Relaxed structures from a DFT study of these cases:
- Ti on Ga's site with added H near the interface of amorphous HfO2 on amorphous InGa3Zn2O8
- Ti on Ga's site near the interface of amorphous HfO2 on amorphous InGa3Zn2O8

They can include metastable forms and reference structures, such as a clean host or a free molecule. Learned potentials proposed many of the starting structures, and made any amorphous part.

A periodic cell (Ga29HHf40In10O160TiZn20, charge +2), relaxed in r2SCAN:
261
Lattice="11 0 0 0 11 0 0 0 25.96" pbc="T T T"
O 6.287 8.39 -0.003
Ga 0.866 4.839 0.2
O 0.616 1.319 0.371
Ga 1.808 9.353 0.544
O 4.514 5.73 0.731
O 4.269 10.98 0.655
O 0.517 8.062 0.831
O 3.442 8.447 0.905
Zn 4.762 1.879 0.974
O 10.271 5.827 0.955
In 9.725 2.43 1.076
O 7.695 9.953 1.32
Zn 7.275 0.842 1.703
O 1.825 5.504 1.689
O 7.175 5.853 1.704
Zn 7.078 7.959 1.767
In 9.79 9.808 1.809
O 1.045 10.364 1.938
Ga 1.399 1.288 2.113
O 6.215 2.611 2.132
Zn 5.699 4.564 2.059
Ga 4.491 9.76 2.08
O 3.153 2.016 2.168
Ga 0.504 6.777 2.275
O 9.031 7.778 2.318
O 0.592 3.029 2.37
In 3.462 6.754 2.446
O 9.337 0.853 2.456
Ga 8.897 5.604 2.507
O 8.909 3.716 2.555
Zn 2.619 3.826 2.693
O 5.226 8.063 2.844
O 5.763 0.046 2.965
O 1.708 7.853 3.167
O 4.231 4.874 3.371
O 3.352 10.149 3.488
Zn 7.545 2.861 3.597
O 10.584 5.8 3.567
Zn 4.051 1 3.68
Ga 1.51 9.663 3.725
Ga 0.146 4.064 3.864
O 10.302 9.637 3.988
O 1.171 0.756 4.064
O 8.168 6.049 4.271
Ga 6.737 10.626 4.441
In 10.078 0.79 4.476
In 9.049 7.948 4.462
O 1.876 4.235 4.585
Ga 5.44 7.861 4.688
O 7.088 8.866 4.698
O 8.011 0.948 4.916
O 3.462 6.873 4.856
O 10.226 2.952 5.015
O 6.627 3.525 5.11
Ga 3.45 5.026 5.143
O 3.688 1.976 5.24
Ga 7.201 5.181 5.509
O 1.615 9.327 5.597
O 5.871 6.411 5.701
O 5.86 0.213 5.959
In 1.896 1.302 5.989
Zn 5.055 2.907 6.131
Ga 2.734 8.005 6.078
O 4.547 8.672 6.327
O 9.703 7.914 6.446
O 10.799 0.341 6.551
Zn 10.986 9.336 6.631
Ga 7.431 1.095 6.72
Ga 10.414 3.377 6.776
O 4.051 4.518 6.844
Ga 4.706 10.367 7.071
O 7.931 5.178 7.238
O 1.039 2.68 7.323
O 10.521 5.131 7.28
O 3.027 0.067 7.381
Zn 5.603 7.215 7.382
O 6.272 2.29 7.551
O 9.057 2.308 7.556
Ga 9.132 6.58 7.552
O 2.025 7.37 7.662
O 8.279 10.752 7.773
Zn 1.043 5.746 8.111
Ga 9.901 0.626 8.184
O 7.356 7.598 8.248
In 7.631 3.59 8.599
O 0.386 9.821 8.64
O 5.728 10.339 8.605
Ga 4.179 4.652 8.764
Ga 7.421 9.394 8.787
O 4.515 6.648 8.882
Ga 2.174 10.376 8.858
Zn 1.725 2.662 9.045
Zn 5.434 1.519 9.133
O 3.738 2.862 9.163
O 10.131 6.895 9.194
Ga 2.804 7.383 9.405
O 3.402 9.175 9.536
O 5.999 4.609 9.588
O 2.355 5.438 9.577
O 1.941 0.799 9.974
O 9.906 0.977 10.024
Ga 10.73 8.714 9.997
O 7.173 2.039 10.054
In 6.301 6.644 10.131
O 8.933 9.302 10.084
O 8.84 4.208 10.338
O 6.421 8.812 10.477
Ti 9.562 5.835 10.628
O 1.306 7.801 10.582
Ga 4.844 9.887 10.572
O 4.87 0.706 10.755
O 1.019 3.213 10.752
Ga 8.311 0.93 10.988
Zn 0.489 0.437 11.137
In 3.345 1.985 11.198
O 8.185 6.812 11.211
Ga 1.847 4.809 11.411
Zn 7.109 3.392 11.504
Ga 7.933 8.898 11.62
O 3.528 4.014 11.694
O 10.942 5.404 11.712
O 0.071 9.588 11.837
O 5.14 6.659 11.863
In 10.281 3.094 12.104
O 7.717 10.67 12.22
O 4.475 9.404 12.303
O 8.351 2.109 12.462
Ga 4.732 5.048 12.53
Ga 1.159 8.04 12.478
O -0.001 1.252 12.83
O 2.099 6.297 12.798
O 2.814 0.949 12.904
O 6.239 4.109 12.964
H 7.745 7.173 13.102
Zn 5.552 8.098 13.143
O 1.252 3.699 13.337
O 7.583 8.112 13.295
O 10.622 7.433 13.447
Zn 10.391 10.417 13.464
Zn 3.451 10.233 13.602
O 9.693 4.216 13.806
Hf 0.267 5.502 13.903
O 2.143 8.608 14.017
Hf 7.414 0.819 14.118
Hf 1.589 1.921 14.133
O 4.306 5.25 14.365
O 5.736 2.02 14.731
Hf 3.183 6.922 14.723
O 8.928 10.654 14.724
Zn 9.443 7.721 14.935
O 4.931 7.949 14.944
O 0.543 10.796 15.049
Hf 5.734 4.014 15.068
O 6.144 10.599 15.24
O 8.479 2.122 15.328
O 1.677 5.664 15.375
O 3.042 2.442 15.501
O 3.297 10.582 15.494
O 7.331 5.048 15.59
O 10.119 5.913 15.648
O 0.397 2.196 15.762
Hf 9.133 4.077 15.834
Hf 9.95 0.84 16.118
Hf 4.606 0.971 16.142
O 8.01 7.991 16.118
Hf 1.597 9.477 16.154
Hf 6.162 8.866 16.438
O 2.7 7.684 16.593
O 10.943 8.116 16.613
O 5.395 3.943 17.037
O 10.977 4.118 17.076
Hf 0.71 6.206 17.122
Hf 1.831 2.996 17.17
O 5.491 7.182 17.53
O 10.094 10.386 17.516
O 5.961 1.202 17.616
O 8.438 4.271 17.72
Hf 6.839 5.607 17.828
Hf 9.096 8.524 17.825
O 9.527 1.847 17.874
O 3.499 1.865 17.891
O 4.893 9.728 17.852
O 2.121 10.127 17.882
O 2.197 4.838 18.017
O 7.441 9.674 17.951
Hf 3.685 8.077 18.444
O 1.041 1.786 18.568
O 8.223 6.847 18.678
Hf 5.272 2.836 18.819
Hf 10.064 3.654 18.918
O 10.746 5.771 18.908
O 1.649 7.51 18.956
Hf 10.092 0.444 19.264
Hf 2.676 0.505 19.338
Hf 6.422 10.969 19.261
O 6.072 4.756 19.432
O 10.148 8.429 19.559
O 3.843 6.465 19.683
O 6.923 2.087 19.799
Hf 1.79 5.626 19.944
O 4.632 0.934 19.992
O 3.259 9.418 20.075
O 8.384 10.807 20.119
O 0.784 10.783 20.18
O 0.734 3.909 20.318
O 8.845 4.529 20.26
O 4.179 3.442 20.437
O 9.86 2.097 20.47
Hf 9.468 6.492 20.468
Hf 0.974 8.773 20.531
O 6.148 9.757 20.942
O 2.359 1.615 21.13
Hf 4.746 5.321 21.202
Hf 7.618 3.252 21.299
O 0.422 6.784 21.267
O 8.059 7.688 21.311
Hf 0.558 2.305 21.552
O 2.667 5.589 21.757
Hf 8.12 9.629 21.819
Hf 4.373 9.042 21.871
O 10.287 9.468 21.935
Hf 4.204 2.015 22.018
O 6.646 4.898 21.988
O 5.302 7.181 22.018
O 2.289 8.433 22.146
O 6.225 2.136 22.498
O 9.151 5.719 22.465
O 4.215 10.962 22.513
O 8.703 2.82 22.946
O 4.247 3.974 22.907
Hf 7.245 6.677 22.949
O 0.479 3.492 23.135
Hf 1.632 6.757 23.094
O 0.431 0.94 23.227
O 7.216 8.703 23.492
O 8.681 10.762 23.49
Hf 10.677 10.152 23.751
Hf 9.648 4.39 23.89
O 3.168 1.717 24.016
O 0.329 8.196 23.969
O 4.279 8.919 24.009
Hf 7.1 2.194 24.406
O 3.104 6.355 24.41
O 0.316 5.787 24.525
O 5.797 5.959 24.464
Hf 3.918 10.858 24.552
O 6.062 0.305 24.68
Hf 1.267 2.18 24.669
O 8.485 6.546 24.729
Hf 4.139 4.476 24.797
O 1.909 10.288 24.941
O 8.032 3.912 25.081
Hf 7.498 9.962 25.15
O 5.421 2.996 25.402
Hf 10.188 7.353 25.4
Hf 4.638 7.453 25.352
O 10.674 3.492 25.526
O 2.331 3.815 25.488
O 9.603 9.411 25.506
Zn 7.196 5.472 25.807
O 8.201 1.26 25.878

A periodic cell (Ga29HHf40In10O160TiZn20, charge +2), relaxed in r2SCAN:
261
Lattice="11 0 0 0 11 0 0 0 25.96" pbc="T T T"
O 6.293 8.406 0.007
Ga 0.864 4.861 0.209
O 0.594 1.322 0.358
Ga 1.81 9.349 0.548
O 4.501 5.747 0.736
O 4.274 10.991 0.661
O 0.585 8.005 0.8
O 3.451 8.463 0.92
Zn 4.745 1.893 0.981
O 10.258 5.832 0.963
In 9.694 2.459 1.074
O 7.677 9.969 1.346
Zn 7.255 0.859 1.726
O 1.815 5.514 1.708
O 7.17 5.877 1.694
Zn 7.082 7.973 1.779
In 9.773 9.847 1.822
O 1.012 10.361 1.922
Ga 1.369 1.301 2.101
O 6.198 2.624 2.138
Zn 5.696 4.583 2.056
Ga 4.494 9.773 2.092
O 3.128 2.025 2.166
Ga 0.482 6.784 2.289
O 9.06 7.809 2.309
O 0.561 3.04 2.366
O 9.321 0.882 2.462
Ga 8.881 5.611 2.507
In 3.446 6.78 2.452
O 8.879 3.727 2.573
Zn 2.601 3.84 2.672
O 5.228 8.076 2.857
O 5.743 0.064 2.994
O 1.672 7.866 3.193
O 4.224 4.889 3.357
O 3.322 10.161 3.468
Zn 7.515 2.867 3.616
O 10.554 5.803 3.579
Zn 4.011 1.009 3.684
Ga 1.48 9.685 3.718
Ga 0.132 4.07 3.873
O 1.154 0.771 4.046
O 10.298 9.666 3.998
O 8.103 6.11 4.228
In 10.065 0.817 4.481
In 9.052 7.972 4.461
Ga 6.713 10.642 4.471
O 1.869 4.245 4.561
Ga 5.455 7.864 4.7
O 7.089 8.884 4.711
O 3.463 6.896 4.839
O 7.999 0.963 4.918
O 10.237 2.953 5.036
O 6.58 3.563 5.107
Ga 3.439 5.045 5.107
O 3.672 1.943 5.276
Ga 7.188 5.216 5.491
O 1.633 9.395 5.599
O 5.848 6.424 5.751
O 5.873 0.231 6.008
In 1.863 1.276 5.993
Ga 2.747 8.056 6.044
Zn 5.049 2.891 6.144
O 4.543 8.71 6.312
O 9.702 7.961 6.449
O 10.81 0.341 6.559
Zn 0.007 9.347 6.641
Ga 7.476 1.099 6.74
Ga 10.392 3.41 6.802
O 3.949 4.496 6.811
O 8.063 5.165 7.128
O 10.632 5.214 7.082
Ga 4.708 10.388 7.11
O 3.026 0.1 7.444
O 1.02 2.682 7.354
Zn 5.601 7.279 7.421
O 9.046 2.264 7.511
Ga 9.213 6.572 7.526
O 6.314 2.3 7.561
O 2.009 7.417 7.619
O 8.283 10.745 7.826
Zn 1.196 5.671 7.9
Ga 9.915 0.617 8.203
O 7.363 7.555 8.272
In 7.677 3.672 8.56
O 5.734 10.208 8.623
Ga 4.191 4.716 8.678
O 0.363 9.866 8.694
Ga 7.444 9.34 8.809
O 4.455 6.725 8.89
Ga 2.161 10.411 8.918
Zn 1.935 2.553 8.96
Zn 5.553 1.631 9.172
O 3.828 2.901 9.185
O 5.976 4.715 9.272
O 9.99 6.956 9.251
Ga 2.754 7.419 9.375
O 2.323 5.426 9.497
O 9.561 4.146 9.575
O 3.346 9.2 9.617
Ga 10.68 8.698 10.017
O 1.997 0.843 10.056
O 9.888 0.992 10.05
H 0.088 3.512 10.07
O 7.175 2.409 10.19
In 6.286 6.602 10.152
O 8.89 9.279 10.161
Ti 9.582 5.625 10.509
O 6.444 8.731 10.518
O 0.88 3.23 10.591
O 1.258 7.75 10.56
Ga 4.875 9.841 10.568
O 4.995 0.672 10.682
Ga 8.284 1.186 10.966
Zn 0.485 0.456 11.163
In 3.554 2 11.202
O 7.904 5.576 11.176
Ga 1.796 4.945 11.319
O 3.354 4.017 11.691
O 10.919 5.268 11.716
Ga 7.855 9.175 11.709
Zn 7.294 3.769 11.811
O 0.067 9.597 11.807
O 5.114 6.536 11.869
O 7.555 10.941 12.149
O 4.583 9.371 12.329
O 8.457 2.267 12.487
In 10.422 2.987 12.481
Ga 1.139 8.062 12.457
Ga 4.643 4.958 12.567
O 2.043 6.316 12.759
O 3.045 1.038 12.899
O 0.216 1.141 12.968
O 5.89 3.717 13.068
Zn 5.707 7.974 13.104
O 7.677 8.065 13.089
O 10.609 7.441 13.403
O 1.199 3.652 13.474
Zn 10.368 10.341 13.474
Zn 3.507 10.227 13.576
O 9.577 4.335 13.819
Hf 0.209 5.553 13.916
O 2.154 8.662 13.97
Hf 7.352 0.913 14.124
Hf 1.912 1.918 14.265
O 4.195 5.287 14.349
Zn 8.986 7.611 14.487
O 8.823 10.733 14.639
Hf 3.153 6.976 14.684
O 4.947 7.92 14.886
O 5.721 1.906 15.006
Hf 5.299 3.848 15.244
O 0.242 10.462 15.162
O 6.146 10.508 15.199
O 8.545 2.174 15.301
O 1.615 5.763 15.343
O 2.977 10.96 15.333
O 3.191 2.883 15.514
O 7.03 4.933 15.629
O 9.999 5.978 15.637
Hf 8.899 4.186 15.787
O 0.69 1.867 15.876
Hf 9.942 0.818 16.095
O 8.027 7.996 16.071
Hf 1.538 9.439 16.197
Hf 4.694 0.61 16.325
Hf 6.164 8.764 16.37
O 2.721 7.715 16.567
O 10.978 8.107 16.807
O 10.935 4.041 16.959
Hf 0.601 6.175 17.078
Hf 1.855 2.997 17.228
O 5.258 3.997 17.233
O 4.675 9.785 17.398
O 9.895 10.401 17.549
O 5.466 7.204 17.579
O 6.024 1.163 17.734
O 8.388 4.286 17.727
Hf 9.058 8.494 17.806
O 3.495 1.774 17.873
O 9.569 1.854 17.863
Hf 6.748 5.56 17.887
O 2.049 10.175 17.897
O 2.128 4.86 18.005
O 7.294 9.579 18.033
Hf 3.656 8.063 18.435
O 1.048 1.829 18.687
O 8.174 6.822 18.676
Hf 5.263 2.79 18.901
Hf 10.06 3.65 18.875
O 10.717 5.756 18.882
O 1.67 7.549 19.018
Hf 10.154 0.476 19.255
Hf 6.558 0.023 19.386
Hf 2.688 0.496 19.376
O 6.106 4.708 19.547
O 3.839 6.415 19.649
O 10.092 8.402 19.578
O 6.97 2.096 19.865
Hf 1.779 5.649 19.936
O 4.666 0.947 20.03
O 3.469 9.444 19.994
O 8.845 4.513 20.238
O 0.809 10.749 20.198
O 8.463 10.82 20.168
O 0.719 3.945 20.325
O 9.867 2.108 20.473
O 4.136 3.44 20.462
Hf 9.431 6.471 20.452
Hf 0.875 8.751 20.555
O 6.212 9.806 21.025
O 2.36 1.604 21.162
Hf 4.727 5.323 21.223
Hf 7.625 3.305 21.335
O 0.384 6.767 21.282
O 8.062 7.686 21.335
Hf 0.563 2.344 21.541
O 2.658 5.61 21.755
Hf 4.399 9.057 21.864
Hf 8.168 9.623 21.869
O 5.306 7.196 22.007
O 10.309 9.461 21.974
Hf 4.194 2.025 22.057
O 6.617 4.909 22.053
O 2.304 8.44 22.079
O 9.117 5.68 22.446
O 6.211 2.158 22.522
O 4.203 10.968 22.526
O 4.222 3.992 22.926
O 8.687 2.835 22.984
Hf 7.25 6.679 22.961
O 0.465 3.51 23.143
Hf 1.641 6.778 23.093
O 0.439 0.958 23.23
O 7.262 8.701 23.533
O 8.715 10.769 23.528
Hf 10.711 10.174 23.79
Hf 9.637 4.414 23.919
O 3.167 1.724 24.042
O 0.346 8.211 23.978
O 4.278 8.923 24.011
Hf 7.09 2.203 24.422
O 3.107 6.374 24.41
O 0.322 5.801 24.526
O 5.8 5.978 24.48
Hf 3.916 10.86 24.56
O 6.06 0.307 24.677
Hf 1.256 2.204 24.67
O 8.52 6.496 24.718
Hf 4.131 4.496 24.818
O 1.902 10.286 24.944
O 8.047 3.89 25.146
Hf 7.507 9.989 25.176
O 5.414 3.013 25.413
Hf 10.2 7.366 25.41
Hf 4.646 7.47 25.364
O 10.678 3.509 25.539
O 2.329 3.832 25.504
O 9.626 9.418 25.545
Zn 7.198 5.47 25.806
O 8.184 1.242 25.89

A periodic cell (Ga29HHf40In10O160TiZn20, charge +2), relaxed in r2SCAN:
261
Lattice="11 0 0 0 11 0 0 0 25.96" pbc="T T T"
Ga 0.858 4.859 0.175
O 0.579 1.293 0.335
Ga 1.821 9.32 0.516
O 4.51 5.751 0.694
O 4.295 10.975 0.661
O 0.618 7.961 0.779
O 3.468 8.457 0.91
Zn 4.741 1.879 0.958
O 10.247 5.8 0.952
In 9.681 2.447 1.051
O 7.654 9.975 1.327
O 7.181 5.855 1.643
Zn 7.244 0.855 1.714
O 1.815 5.514 1.667
Zn 7.088 7.958 1.73
In 9.765 9.865 1.778
O 1.02 10.334 1.886
Zn 5.726 4.554 1.977
Ga 1.369 1.27 2.07
O 6.197 2.598 2.117
Ga 4.525 9.769 2.099
O 3.126 2 2.153
O 9.077 7.815 2.208
O 0.551 3.006 2.327
Ga 0.479 6.758 2.278
O 9.312 0.872 2.443
In 3.465 6.79 2.385
Ga 8.873 5.553 2.457
O 8.862 3.68 2.588
Zn 2.581 3.832 2.562
O 5.294 8.08 2.823
O 5.752 0.063 3.023
O 4.239 4.859 3.228
O 1.659 7.831 3.205
O 3.328 10.145 3.459
Zn 7.462 2.844 3.631
O 10.525 5.77 3.552
Zn 4.027 1.018 3.679
Ga 1.476 9.662 3.672
Ga 0.134 4.039 3.825
O 10.295 9.663 3.949
O 1.149 0.731 4.016
O 8.059 6.108 4.144
In 9.05 7.956 4.338
In 10.056 0.8 4.448
O 1.87 4.312 4.443
Ga 6.738 10.645 4.491
O 3.604 6.936 4.696
Ga 5.528 7.806 4.673
O 7.129 8.885 4.719
O 7.994 1.011 4.922
Ga 3.489 5.056 4.925
O 10.283 2.92 5.02
O 6.507 3.587 5.097
O 3.695 1.846 5.335
Ga 7.267 5.182 5.473
O 1.671 9.388 5.573
O 5.928 6.387 5.777
Ga 2.817 8.04 5.934
O 5.907 0.228 6.034
In 1.904 1.047 5.973
Zn 4.937 2.986 6.228
O 9.964 7.737 6.172
O 4.607 8.652 6.325
O 10.75 0.253 6.517
Zn 10.998 9.282 6.572
Ga 7.446 1.197 6.743
O 3.729 4.577 6.677
Ga 10.545 3.252 6.788
O 8.308 5.109 7.027
Ga 4.707 10.356 7.053
O 0.108 4.972 7.165
Ga 9.794 6.238 7.166
O 1.134 2.47 7.336
Zn 2.011 5.129 7.39
Zn 5.618 7.171 7.443
O 3.001 10.916 7.434
O 9.123 2.277 7.538
O 2.213 7.183 7.457
O 6.311 2.438 7.557
O 8.212 10.813 7.848
Ga 9.912 0.586 8.18
O 7.204 7.757 8.414
In 7.782 3.685 8.61
O 0.33 9.789 8.644
H 8.676 7.429 8.675
O 5.572 10.379 8.668
O 9.656 7.168 8.802
Ga 7.269 9.548 8.909
Ga 2.131 10.27 8.907
Zn 1.842 2.577 9.036
O 4.676 6.501 9.018
Zn 5.514 1.494 9.147
O 3.883 2.892 9.178
Ga 2.913 7.216 9.178
Ga 4.313 4.649 9.608
O 9.351 4.488 9.732
O 2.405 5.48 9.652
O 3.18 8.971 9.737
O 2.044 0.723 9.987
O 10.034 0.982 10.014
O 7.229 2.085 9.979
O 6.264 4.619 9.959
Ga 10.534 8.942 10.103
O 8.784 9.507 10.234
In 6.515 6.765 10.279
Ti 9.869 6.027 10.484
O 6.354 8.957 10.624
O 0.438 7.45 10.651
Ga 4.703 9.885 10.718
O 4.867 0.704 10.792
O 1.375 3.116 10.825
Ga 8.428 1.112 10.952
Zn 0.622 0.569 11.222
In 3.392 2.055 11.222
O 8.418 6.72 11.166
Zn 6.992 3.429 11.527
O 3.772 4.246 11.483
Ga 1.904 4.866 11.517
O 10.967 5.176 11.784
Ga 7.805 9.229 11.814
O 0.159 9.703 11.847
O 5.355 6.661 11.982
In 10.493 3.127 12.15
O 8.555 2.463 12.212
O 7.618 0.04 12.256
O 4.359 9.344 12.421
Ga 0.965 8.021 12.485
Ga 4.916 5.087 12.671
O 2.069 6.423 12.739
O 2.997 1.095 12.971
O 0.181 1.302 12.959
O 6.037 3.735 13.139
Zn 5.653 8.138 13.24
O 1.482 3.815 13.337
O 7.58 8.336 13.326
O 10.512 7.393 13.467
Zn 10.382 10.498 13.484
Zn 3.314 10.251 13.649
Hf 0.195 5.522 13.948
O 9.86 4.052 13.975
O 2.008 8.648 14.049
Hf 7.29 0.836 14.228
Hf 1.848 2.085 14.233
O 4.205 5.306 14.356
Zn 8.948 7.649 14.558
Hf 3.104 6.999 14.696
O 8.838 10.717 14.701
O 5.628 1.878 15.015
O 4.869 7.959 14.979
O 0.268 10.548 15.165
O 8.442 2.137 15.348
Hf 5.28 3.831 15.27
O 6.136 10.496 15.271
O 1.608 5.746 15.358
O 2.973 10.886 15.437
O 3.171 2.913 15.558
O 7.024 4.926 15.64
O 9.963 5.948 15.647
Hf 8.885 4.157 15.787
O 0.657 1.96 15.853
Hf 9.934 0.853 16.108
O 7.974 7.926 16.153
Hf 1.473 9.435 16.225
Hf 4.639 0.616 16.372
Hf 6.144 8.755 16.449
O 2.668 7.71 16.597
O 10.923 8.089 16.803
O 10.938 4.056 17.01
Hf 0.582 6.164 17.093
Hf 1.843 3.006 17.249
O 5.254 4.003 17.244
O 4.687 9.799 17.511
O 9.927 10.407 17.545
O 5.44 7.202 17.625
O 6.019 1.179 17.743
O 8.386 4.283 17.735
Hf 9.056 8.5 17.831
O 3.484 1.766 17.891
O 9.552 1.863 17.878
Hf 6.759 5.571 17.888
O 2.036 10.124 17.947
O 2.127 4.87 18.019
O 7.309 9.6 18.047
Hf 3.615 8.082 18.448
O 1.036 1.798 18.686
O 8.172 6.826 18.705
Hf 5.259 2.798 18.908
Hf 10.043 3.655 18.89
O 10.709 5.765 18.905
O 1.643 7.546 19.032
Hf 10.146 0.477 19.26
Hf 6.54 0.03 19.385
Hf 2.673 0.484 19.391
O 6.096 4.719 19.545
O 10.091 8.42 19.593
O 3.814 6.433 19.671
O 6.959 2.102 19.874
Hf 1.769 5.651 19.948
O 4.656 0.949 20.042
O 3.405 9.444 20.038
O 8.834 4.524 20.249
O 0.79 10.77 20.237
O 8.449 10.83 20.172
O 0.717 3.935 20.322
O 9.851 2.113 20.479
O 4.124 3.447 20.46
Hf 9.431 6.479 20.462
Hf 0.887 8.764 20.564
O 6.196 9.801 21.017
O 2.359 1.606 21.167
Hf 4.718 5.33 21.219
Hf 7.619 3.308 21.336
O 0.381 6.776 21.294
O 8.055 7.694 21.331
Hf 0.556 2.333 21.534
O 2.647 5.605 21.767
Hf 4.392 9.059 21.867
Hf 8.162 9.629 21.861
O 6.612 4.913 22.048
O 5.298 7.2 22.007
O 10.299 9.455 21.979
Hf 4.191 2.026 22.05
O 2.289 8.446 22.111
O 9.113 5.683 22.447
O 6.207 2.161 22.525
O 4.202 10.973 22.528
O 4.219 3.99 22.919
Hf 7.245 6.686 22.947
O 8.681 2.833 22.984
O 0.461 3.503 23.136
Hf 1.626 6.78 23.093
O 0.439 0.951 23.223
O 7.248 8.711 23.519
O 8.712 10.771 23.524
Hf 10.706 10.17 23.786
Hf 9.638 4.409 23.909
O 3.168 1.727 24.047
O 0.325 8.207 23.989
O 4.274 8.929 24.003
Hf 7.09 2.206 24.415
O 5.793 5.973 24.447
O 3.096 6.371 24.409
O 0.305 5.799 24.519
Hf 3.918 10.864 24.556
O 6.056 0.317 24.669
Hf 1.25 2.194 24.658
O 8.511 6.508 24.706
Hf 4.119 4.495 24.804
O 1.911 10.277 24.93
O 8.062 3.881 25.154
Hf 7.5 9.994 25.16
Hf 4.654 7.467 25.33
O 5.416 3.025 25.416
Hf 10.183 7.365 25.423
O 10.681 3.493 25.525
O 2.326 3.819 25.506
O 9.625 9.423 25.546
Zn 7.186 5.467 25.757
O 8.186 1.236 25.875
O 6.303 8.395 25.932
